Relaxed structures: MoPdSe4

In MoPdSe4, every Se atom was replaced by S or Te. Each began in the structure of MoPdSe4, and the atoms and the lattice relaxed within its symmetry.

MoPdSe4 (P21/c), relaxed in mBEEF (VASP):
{"group": "P2_1/c", "cell": {"a": 6.075, "b": 6.157, "c": 6.186, "beta": 90.3}, "sites": [["Mo", "2a", 0, 0, 0], ["Pd", "2d", 0.5, 0, 0.5], ["Se", "4e", 0.1097, 0.6274, 0.8698], ["Se", "4e", 0.3738, 0.1154, 0.8904]]}

MoPdSe4 (P21/c), relaxed in HSE06 (our DFT code):
{"group": "P2_1/c", "cell": {"a": 6.054, "b": 6.153, "c": 6.185, "beta": 90.26}, "sites": [["Mo", "2a", 0, 0, 0], ["Pd", "2d", 0.5, 0, 0.5], ["Se", "4e", 0.1078, 0.6265, 0.8706], ["Se", "4e", 0.3732, 0.1161, 0.8922]]}

MoPdS4 (P21/c), relaxed in PBEsol (our DFT code):
{"group": "P2_1/c", "cell": {"a": 5.723, "b": 5.8, "c": 5.826, "beta": 90.52}, "sites": [["Mo", "2a", 0, 0, 0], ["Pd", "2d", 0.5, 0, 0.5], ["S", "4e", 0.1056, 0.6246, 0.8724], ["S", "4e", 0.3801, 0.109, 0.8963]]}

MoPdS4 (P21/c), relaxed in mBEEF (VASP):
{"group": "P2_1/c", "cell": {"a": 5.746, "b": 5.844, "c": 5.96, "beta": 92.12}, "sites": [["Mo", "2a", 0, 0, 0], ["Pd", "2d", 0.5, 0, 0.5], ["S", "4e", 0.1096, 0.6302, 0.8659], ["S", "4e", 0.3835, 0.1076, 0.9093]]}

MoPdS4 (P21/c), relaxed in HSE06 (our DFT code):
{"group": "P2_1/c", "cell": {"a": 5.724, "b": 5.794, "c": 5.954, "beta": 91.88}, "sites": [["Mo", "2a", 0, 0, 0], ["Pd", "2d", 0.5, 0, 0.5], ["S", "4e", 0.1007, 0.6199, 0.8786], ["S", "4e", 0.379, 0.1135, 0.9172]]}

MoPdTe4 (P21/c), relaxed in PBEsol (our DFT code):
{"group": "P2_1/c", "cell": {"a": 6.519, "b": 6.577, "c": 6.586, "beta": 90.25}, "sites": [["Mo", "2a", 0, 0, 0], ["Pd", "2d", 0.5, 0, 0.5], ["Te", "4e", 0.1215, 0.6329, 0.1355], ["Te", "4e", 0.3657, 0.1273, 0.1234]]}

MoPdTe4 (P21/c), relaxed in mBEEF (VASP):
{"group": "P2_1/c", "cell": {"a": 6.511, "b": 6.564, "c": 6.578, "beta": 90.21}, "sites": [["Mo", "2a", 0, 0, 0], ["Pd", "2d", 0.5, 0, 0.5], ["Te", "4e", 0.1187, 0.632, 0.1345], ["Te", "4e", 0.3659, 0.1256, 0.1216]]}

MoPdTe4 (P21/c), relaxed in HSE06 (our DFT code):
{"group": "P2_1/c", "cell": {"a": 6.535, "b": 6.6, "c": 6.616, "beta": 90.33}, "sites": [["Mo", "2a", 0, 0, 0], ["Pd", "2d", 0.5, 0, 0.5], ["Te", "4e", 0.1166, 0.631, 0.134], ["Te", "4e", 0.3663, 0.1247, 0.1188]]}

MoPdS4 (P21/c), held on the lattice of MoPdSe4, relaxed in r2SCAN (our DFT code):
{"group": "P2_1/c", "cell": {"a": 6.115, "b": 6.196, "c": 6.219, "beta": 90.03}, "sites": [["Mo", "2a", 0, 0, 0], ["Pd", "2d", 0.5, 0, 0.5], ["S", "4e", 0.0742, 0.6492, 0.1532], ["S", "4e", 0.3947, 0.1, 0.0934]]}

MoPdS4 (P21/c), held on the lattice of MoPdSe4, relaxed in PBEsol (our DFT code):
{"group": "P2_1/c", "cell": {"a": 6.056, "b": 6.123, "c": 6.143, "beta": 90.09}, "sites": [["Mo", "2a", 0, 0, 0], ["Pd", "2d", 0.5, 0, 0.5], ["S", "4e", 0.0786, 0.6402, 0.1435], ["S", "4e", 0.3898, 0.1018, 0.097]]}

MoPdS4 (P21/c), held on the lattice of MoPdSe4, relaxed in mBEEF (VASP):
{"group": "P2_1/c", "cell": {"a": 6.075, "b": 6.157, "c": 6.185, "beta": 90.3}, "sites": [["Mo", "2a", 0, 0, 0], ["Pd", "2d", 0.5, 0, 0.5], ["S", "4e", 0.0739, 0.6498, 0.8466], ["S", "4e", 0.3957, 0.0986, 0.9084]]}

MoPdS4 (P21/c), held on the lattice of MoPdSe4, relaxed in HSE06 (our DFT code):
{"group": "P2_1/c", "cell": {"a": 6.054, "b": 6.153, "c": 6.186, "beta": 90.26}, "sites": [["Mo", "2a", 0, 0, 0], ["Pd", "2d", 0.5, 0, 0.5], ["S", "4e", 0.0552, 0.6427, 0.8545], ["S", "4e", 0.3954, 0.0966, 0.9042]]}
